Relaxed surfaces of Zr8O3N2 (C2/m)

Miller indices refer to the conventional cell with roughly a = 10.6 Å, b = 6.5 Å, c = 5.7 Å, beta = 90.3°. A slab's termination, or an adsorbate's site, needn't be the most stable one. Unless it was free, the lattice is the bulk crystal's, which may come from another functional.

A (100) slab (8 N, 12 O and 32 Zr atoms), relaxed in r2SCAN:
52
Lattice="5.6631 0 0 0 12.9794 0 0 0 25.5087" pbc="T T F"
O 5.647 6.49 7.651
O 2.778 1.644 7.897
O 2.778 11.336 7.897
Zr 3.786 0 8.734
Zr 0.793 4.952 8.764
Zr 3.809 6.49 8.844
Zr 0.793 8.028 8.764
Zr 0.99 1.611 8.933
Zr 3.816 3.184 8.866
Zr 3.816 9.796 8.866
Zr 0.99 11.369 8.933
N 0.035 3.264 10.067
N 0.035 9.715 10.067
N 0.004 0 10.163
N 0.01 6.49 10.233
Zr 1.913 0 11.423
Zr 4.783 1.626 11.375
Zr 1.85 3.263 11.366
Zr 4.791 4.859 11.405
Zr 1.908 6.49 11.391
Zr 4.791 8.121 11.405
Zr 1.85 9.717 11.366
Zr 4.783 11.353 11.375
O 2.861 1.676 12.754
O 0.029 3.235 12.754
O 2.861 4.83 12.754
O 2.861 8.149 12.754
O 0.029 9.744 12.754
O 2.861 11.303 12.754
Zr 3.809 0 14.086
Zr 0.938 1.626 14.134
Zr 3.872 3.263 14.142
Zr 0.93 4.859 14.103
Zr 3.813 6.49 14.118
Zr 0.93 8.121 14.103
Zr 3.872 9.717 14.142
Zr 0.938 11.353 14.134
N 0.055 0 15.346
N 0.049 6.49 15.276
N 0.024 3.264 15.441
N 0.024 9.715 15.441
Zr 4.732 1.611 16.576
Zr 1.906 3.184 16.643
Zr 1.906 9.796 16.643
Zr 4.732 11.369 16.576
Zr 4.929 4.952 16.745
Zr 1.912 6.49 16.665
Zr 4.929 8.028 16.745
Zr 1.936 0 16.775
O 2.943 1.644 17.611
O 2.943 11.336 17.611
O 0.075 6.49 17.858

A (100) slab (4 N, 6 O and 16 Zr atoms), relaxed in r2SCAN with the first 13 atoms held:
26
Lattice="5.6631 0 0 0 6.4897 0 0 0 24.1597" pbc="T T F"
N 0.034 3.245 10.051
N 5.658 0 10.203
Zr 1.885 0 11.397
Zr 4.786 1.635 11.405
Zr 1.854 3.245 11.38
Zr 4.786 4.854 11.405
O 2.861 1.655 12.754
O 0.029 3.245 12.754
O 2.861 4.835 12.754
Zr 3.836 0 14.112
Zr 0.936 1.635 14.103
Zr 3.867 3.245 14.129
Zr 0.936 4.854 14.103
O 0.113 0 7.691
O 2.88 1.639 7.896
O 2.88 4.85 7.896
Zr 3.898 0 8.684
Zr 1.01 1.55 8.843
Zr 3.783 3.245 8.837
Zr 1.01 4.94 8.843
N 0.048 0 15.337
N 0.019 3.245 15.452
Zr 1.945 3.245 16.544
Zr 1.948 0 16.581
Zr 4.912 1.592 16.678
Zr 4.912 4.897 16.678

A (110) slab (4 N, 6 O and 16 Zr atoms), relaxed in r2SCAN with the first 11 atoms held:
26
Lattice="5.6631 0 0 0.0293 6.1755 0 0 0 25.3827" pbc="T T F"
Zr 4.786 2.464 10.943
Zr 3.836 5.626 10.974
N 0.034 0.466 11.601
O 2.861 3.601 11.669
Zr 1.854 1.596 12.299
Zr 0.936 4.759 12.361
O 0.029 2.766 13.022
Zr 4.786 0.772 13.682
Zr 3.867 3.935 13.744
O 2.861 1.93 14.374
N 0.025 5.066 14.442
O 5.407 6.017 7.561
Zr 3.965 1.099 8.292
Zr 4.728 4.223 8.336
N 0.015 2.373 8.875
O 2.858 5.41 8.871
Zr 0.928 0.305 9.492
Zr 1.902 3.356 9.563
Zr 1.908 6.075 15.034
Zr 0.941 3.045 15.056
Zr 3.82 2.198 16.506
Zr 4.798 5.235 16.499
O 2.855 0.135 17.147
N 0.067 3.21 17.181
Zr 1.048 1.32 17.631
Zr 1.849 4.374 17.614

A (101) slab (10 N, 15 O and 40 Zr atoms), relaxed in r2SCAN:
65
Lattice="6.4897 0 0 0 11.9654 0 0 0 27.3276" pbc="T T F"
O 3.245 4.719 8.38
Zr 0 0.206 8.483
O 1.64 10.597 8.539
O 4.85 10.597 8.539
Zr 3.245 0.207 8.641
Zr 1.642 6.294 8.612
Zr 4.848 6.294 8.612
N 0 2.124 8.911
Zr 3.245 9.006 8.933
Zr 1.737 3.169 8.962
Zr 4.753 3.169 8.962
Zr 0 9.004 8.979
N 0 6.939 9.865
N 3.245 7.034 9.966
Zr 3.245 4.977 10.943
Zr 0 5.012 10.998
Zr 1.631 10.846 11.02
Zr 4.859 10.846 11.02
O 1.59 3.285 11.18
O 4.9 3.285 11.18
O 0 9.225 11.232
Zr 0 1.568 11.272
Zr 3.245 1.613 11.43
Zr 1.62 7.669 11.352
Zr 4.87 7.669 11.352
N 3.245 11.525 12.367
N 0 11.657 12.441
Zr 0 9.619 13.437
Zr 1.616 3.522 13.502
Zr 4.873 3.522 13.502
Zr 3.245 9.58 13.485
O 3.245 1.921 13.664
O 1.575 7.903 13.664
O 4.914 7.903 13.664
Zr 1.616 0.32 13.826
Zr 4.873 0.32 13.826
Zr 3.245 6.226 13.843
Zr 0 6.188 13.891
N 0 4.15 14.887
N 3.245 4.282 14.961
Zr 3.245 2.228 15.898
Zr 1.62 8.138 15.976
Zr 4.87 8.138 15.976
O 1.59 0.557 16.147
O 4.9 0.557 16.147
Zr 0 2.274 16.056
O 0 6.581 16.096
Zr 1.631 4.96 16.307
Zr 4.859 4.96 16.307
Zr 0 10.795 16.329
Zr 3.245 10.83 16.385
N 3.245 8.772 17.362
N 0 8.868 17.463
Zr 0 6.802 18.349
Zr 1.737 0.672 18.365
Zr 4.753 0.672 18.365
N 0 1.717 18.417
Zr 3.245 6.801 18.394
Zr 3.245 3.634 18.686
Zr 1.642 9.512 18.716
Zr 4.848 9.512 18.716
Zr 0 3.635 18.845
O 1.64 5.21 18.788
O 4.85 5.21 18.788
O 3.245 11.088 18.948

A (001) slab (8 N, 12 O and 32 Zr atoms), relaxed in r2SCAN:
52
Lattice="6.1756 0 0 -0.6442 11.0434 0 0 0 26.3261" pbc="T T F"
O 5.134 1.259 7.834
O 3.458 4.01 7.802
Zr 3.362 2.073 8.483
Zr 1.689 4.794 8.521
Zr -0.13 7.555 8.482
Zr 4.336 10.374 8.54
Zr 4.759 4.867 9.34
Zr 0.324 2.098 9.364
Zr 3.012 7.588 9.529
Zr 1.347 10.35 9.529
N 2.271 1.409 10.314
N 0.436 4.108 10.264
N 5.056 6.927 10.294
N 3.224 9.597 10.309
O 5.471 11.037 10.326
O 2.745 5.471 10.355
Zr 0.758 6.175 11.234
Zr 4.161 0.646 11.285
Zr 2.435 3.431 11.269
Zr 5.217 8.951 11.255
Zr 1.118 0.711 12.14
Zr 5.589 3.462 12.156
Zr 3.928 6.218 12.157
Zr 2.185 8.966 12.229
O 5.312 1.331 13.156
O 3.562 4.164 13.152
O 1.889 6.829 13.174
O 0.139 9.663 13.17
Zr 3.266 2.028 14.098
Zr 1.522 4.775 14.169
Zr -0.138 7.531 14.17
Zr 4.333 10.282 14.186
Zr 1.29 10.348 15.041
Zr 0.233 2.043 15.071
Zr 4.693 4.818 15.092
Zr 3.016 7.562 15.057
N 2.227 1.397 16.017
N 0.395 4.067 16.033
O 2.706 5.523 15.971
N 3.18 9.585 16.012
O 5.512 11 16
N 5.015 6.885 16.062
Zr 4.104 0.644 16.797
Zr 2.439 3.406 16.797
Zr 0.692 6.127 16.986
Zr 5.127 8.895 16.962
Zr 1.115 0.62 17.786
Zr 5.581 3.438 17.844
Zr 3.762 6.199 17.806
Zr 2.088 8.92 17.843
O 1.992 6.984 18.524
O 0.317 9.734 18.492

A (22-1) slab (10 N, 15 O and 40 Zr atoms), relaxed in r2SCAN:
65
Lattice="6.1756 0 0 2.712 12.5859 0 0 0 27.3679" pbc="T T F"
N 6.674 6.913 7.847
Zr 2.39 7.347 8.454
O 2.723 12.546 8.505
O 5.231 3.121 8.644
O 3.512 9.351 8.589
Zr 4.221 1.065 8.659
Zr 3.256 4.177 8.672
Zr 7.782 10.535 8.732
Zr 6.396 5.158 8.918
Zr 5.527 8.284 8.899
Zr 1.066 1.9 8.984
Zr 4.664 11.468 9
N 2.226 5.687 9.882
N 6.599 11.925 9.983
Zr 4.143 6.181 10.96
Zr 3.262 9.367 11.018
Zr 8.624 12.483 10.995
Zr 4.997 3.122 11.053
O 0.844 1.968 11.176
O 6.135 5.107 11.189
O 5.288 8.191 11.199
Zr 2.862 0.783 11.389
Zr 1.965 3.995 11.425
Zr 7.326 7.048 11.364
Zr 6.41 10.275 11.44
N 8.426 10.799 12.419
N 3.856 4.451 12.474
Zr 0.538 1.887 13.513
Zr 5.843 4.995 13.452
Zr 4.959 8.21 13.522
Zr 4.125 11.275 13.476
O 6.955 7.045 13.646
O 2.577 0.725 13.722
O 6.122 10.178 13.684
Zr 7.285 12.146 13.846
Zr 3.689 2.775 13.916
Zr 2.818 5.883 13.855
Zr 8.118 9.081 13.892
N 5.676 3.319 14.894
N 3.818 9.557 14.949
Zr 1.391 3.775 15.942
Zr 5.834 10.081 15.928
Zr 2.206 0.722 16.004
Zr 6.67 6.987 15.979
O 3.397 2.663 16.179
O 2.512 5.802 16.192
O 6.955 12.165 16.168
Zr 4.535 4.648 16.314
Zr 2.806 10.989 16.35
Zr 5.389 1.589 16.408
Zr 3.62 7.873 16.373
N 5.645 8.43 17.385
N 1.13 2.083 17.486
Zr 3.136 2.612 18.45
Zr 2.29 5.87 18.384
Zr 7.58 8.888 18.368
Zr 6.717 12.072 18.469
Zr 4.462 9.821 18.636
Zr 6.276 3.593 18.696
O 4.301 4.649 18.724
Zr 5.311 6.705 18.709
O 2.556 11.005 18.779
Zr 0.966 0.423 18.913
O 3.345 7.81 18.863
N 2.858 0.857 19.521

A (310) slab (8 N, 12 O and 32 Zr atoms), relaxed in r2SCAN:
52
Lattice="5.6631 0 0 0.0293 11.0621 0 0 0 27.9934" pbc="T T F"
Zr 3.83 6.777 7.745
Zr 0.797 5.481 8.328
N 5.665 7.5 8.68
O 2.723 2.057 8.869
Zr 3.749 3.872 9.074
Zr 4.739 9.405 9.178
O 5.519 0.371 9.339
Zr 0.869 2.279 9.773
Zr 1.917 7.946 9.756
N 0.039 4.402 10.063
O 2.832 9.975 10.156
Zr 3.73 1.032 10.528
Zr 4.75 6.5 10.589
Zr 1.83 5.036 11.247
Zr 0.906 10.623 11.279
N 5.603 1.624 11.722
O 2.81 7.109 11.715
Zr 4.746 3.646 12.008
Zr 3.795 9.198 12.145
O 0.015 5.691 12.473
Zr 1.851 2.196 12.785
Zr 0.898 7.773 12.878
N 0.027 9.793 13.145
O 2.832 4.3 13.212
Zr 4.761 0.787 13.568
Zr 3.846 6.348 13.691
Zr 1.846 10.425 14.302
Zr 0.903 4.924 14.425
O 2.831 1.411 14.781
N 5.665 6.98 14.848
Zr 4.794 9 15.115
Zr 3.813 3.515 15.208
O 5.648 0.02 15.52
Zr 1.898 7.575 15.848
Zr 0.917 2.065 15.986
N 0.06 4.087 16.272
O 2.883 9.664 16.279
Zr 3.833 0.675 16.746
Zr 4.786 6.15 16.715
Zr 0.943 10.273 17.405
Zr 1.933 4.679 17.465
O 2.86 6.798 17.838
N 5.624 1.309 17.93
Zr 4.795 3.432 18.22
Zr 3.775 8.827 18.237
O 0.144 5.34 18.654
Zr 0.953 7.368 18.816
Zr 1.914 1.839 18.919
O 2.94 3.654 19.124
N 0.028 9.273 19.314
Zr 4.866 0.23 19.665
Zr 1.862 9.996 20.248

A (221) slab (10 N, 15 O and 40 Zr atoms), relaxed in r2SCAN with the first 26 atoms held:
65
Lattice="6.1756 0 0 -2.8194 12.6149 0 0 0 26.4321" pbc="T T F"
Zr 2.851 2.577 11.026
Zr 3.689 5.8 11.01
Zr -1.632 8.853 11.032
Zr -0.822 12.098 10.99
N -0.493 6.915 11.198
N 3.876 0.608 11.287
Zr -0.306 1.723 11.476
Zr 0.532 4.946 11.46
Zr 1.385 8.041 11.496
Zr 2.195 11.285 11.454
O 2.561 4.382 12.507
O 3.383 7.523 12.482
O -1.971 10.665 12.458
Zr 3.716 0.708 13.489
Zr 4.571 3.761 13.51
Zr -0.795 7.006 13.469
Zr 0.059 10.1 13.505
N 5.71 1.824 13.677
N 1.083 8.131 13.766
Zr 2.222 6.193 13.933
Zr -2.261 12.469 13.939
Zr 1.412 2.949 13.975
Zr 3.077 9.247 13.955
O 4.232 5.573 14.936
O 3.41 2.431 14.961
O -0.231 11.905 14.986
O 0.15 4.98 7.709
O 5.422 1.91 7.948
O 0.903 8.188 7.961
Zr 1.125 1.256 8.613
Zr 2.788 7.713 8.587
N -0.565 12.012 8.565
Zr 1.911 4.641 8.66
N 3.787 5.73 8.679
Zr 3.67 10.825 8.722
Zr 5.001 3.795 8.821
Zr -0.366 6.799 8.919
Zr 0.514 10.048 8.924
Zr 4.17 0.522 8.966
O 6.157 0.043 9.974
O 0.764 3.114 9.963
O 2.477 9.426 10.045
Zr 5.41 1.906 15.979
Zr 0.076 5.006 16.002
Zr 0.903 8.223 15.988
Zr 1.768 11.277 15.979
N 2.889 9.33 16.175
N 1.114 3.031 16.267
Zr 2.276 1.1 16.404
Zr 3.127 4.152 16.432
Zr 3.933 7.366 16.412
Zr -1.389 10.498 16.408
O 4.27 0.48 17.412
O -0.201 6.799 17.43
O 0.603 9.983 17.448
Zr 0.982 3.146 18.436
Zr 1.78 6.146 18.387
Zr 2.659 9.511 18.408
Zr -2.722 12.472 18.389
Zr -0.536 8.601 18.72
Zr 4.014 2.31 18.804
N 2.955 4.257 18.788
Zr 4.849 5.387 18.793
Zr 0.312 11.713 18.773
N -1.618 10.55 18.874

A (221) slab (20 N, 30 O and 80 Zr atoms), relaxed in r2SCAN:
130
Lattice="6.1756 0 0 0.5367 25.2299 0 0 0 27.4435" pbc="T T F"
O 3.494 17.587 7.68
O 2.619 14.511 7.957
O 4.252 20.825 7.991
N 5.628 12.006 8.582
Zr 4.506 13.85 8.626
Zr 5.261 17.271 8.641
Zr 6.141 20.34 8.595
N 2.777 24.63 8.562
Zr 1.152 1.368 8.718
Zr 1.955 4.566 8.659
N 3.85 5.689 8.662
Zr 2.784 7.641 8.656
Zr 3.675 10.79 8.717
N 0.959 18.356 8.664
Zr 0.856 23.5 8.694
Zr 2.176 16.405 8.792
Zr 2.983 19.403 8.894
Zr 4.132 0.455 9.038
Zr 5.809 6.822 9.021
Zr 1.371 13.121 8.972
Zr 3.838 22.677 8.96
Zr 5.024 3.808 9.052
Zr 0.557 10.085 9.052
O 4.124 15.736 9.944
O 0.822 3.15 10.022
O 3.37 12.654 9.969
O 5.828 22.059 10.02
O 0.547 25.219 9.996
O 2.522 9.445 10.062
Zr 2.867 2.596 11.037
Zr 3.673 5.796 11.025
Zr 5.37 12.081 11.025
Zr 6.207 15.196 10.983
Zr 0.861 18.416 11.004
Zr 1.71 21.473 11.037
Zr 2.542 24.694 11.041
Zr 4.522 8.851 11.072
N 2.858 19.545 11.133
N 5.686 6.917 11.188
N 1.099 13.223 11.246
N 3.903 0.622 11.267
Zr 0.552 4.943 11.443
Zr 3.888 17.563 11.421
Zr 5.558 23.894 11.448
Zr 5.892 1.728 11.465
Zr 1.39 8.044 11.477
Zr 2.243 11.304 11.454
Zr 3.053 14.369 11.479
Zr 4.726 20.657 11.517
O 2.579 4.376 12.533
O 3.391 7.494 12.521
O 4.222 10.661 12.497
O 5.914 16.995 12.508
O 0.57 20.119 12.489
O 1.386 23.269 12.474
Zr 3.713 0.704 13.475
Zr 4.595 3.768 13.517
Zr 5.386 6.993 13.473
Zr 6.245 10.097 13.496
Zr 0.894 13.332 13.461
Zr 1.754 16.382 13.502
Zr 2.556 19.614 13.455
Zr 3.407 22.715 13.504
N 5.71 1.823 13.682
N 2.89 14.44 13.67
N 1.083 8.129 13.773
N 4.439 20.746 13.762
Zr 2.22 6.187 13.941
Zr 3.904 12.473 13.948
Zr 5.554 18.802 13.926
Zr 1.103 25.084 13.939
Zr 1.417 2.956 13.988
Zr 3.079 9.238 13.982
Zr 4.763 15.577 13.97
Zr 6.436 21.865 13.969
O 4.235 5.575 14.936
O 5.927 11.909 14.946
O 0.583 15.076 14.923
O 1.394 18.193 14.91
O 3.403 2.45 14.954
O 3.125 24.53 14.969
Zr 5.423 1.912 15.926
Zr 6.261 5.006 16.022
Zr 0.921 8.2 15.965
Zr 1.731 11.266 15.99
Zr 2.584 14.525 15.967
Zr 3.422 17.627 16.001
Zr 4.257 20.841 15.979
Zr 5.128 23.905 15.995
N 2.875 9.347 16.198
N 6.246 21.947 16.176
N 1.115 3.025 16.31
N 4.463 15.652 16.255
Zr 2.264 1.097 16.406
Zr 3.112 4.154 16.439
Zr 4.779 10.489 16.419
Zr 5.627 13.718 16.371
Zr 6.476 16.773 16.419
Zr 1.106 19.973 16.407
Zr 1.968 23.106 16.402
Zr 3.942 7.374 16.461
O 4.321 0.511 17.423
O 1.451 13.124 17.381
O 3.152 19.42 17.421
O 3.963 22.58 17.448
O 6.025 6.834 17.5
O 0.603 9.916 17.474
Zr 3.417 12.485 18.391
Zr 4.34 15.748 18.422
Zr 5.125 18.761 18.391
Zr 6.017 22.115 18.406
Zr 0.991 3.167 18.55
Zr 2.602 9.449 18.471
Zr 0.672 25.123 18.484
Zr 1.798 6.165 18.651
Zr 0.299 11.78 18.726
Zr 2.821 21.201 18.726
Zr 3.654 24.3 18.75
Zr 4.008 2.23 18.849
N 3.015 4.213 18.779
Zr 4.889 5.299 18.803
Zr 5.643 8.72 18.818
Zr 1.189 14.928 18.787
N 6.299 16.881 18.781
Zr 2.018 18.004 18.785
N 4.521 10.563 18.862
N 1.734 23.169 18.881
O 5.898 1.744 19.453
O 1.354 8.058 19.486
O 0.48 4.982 19.764
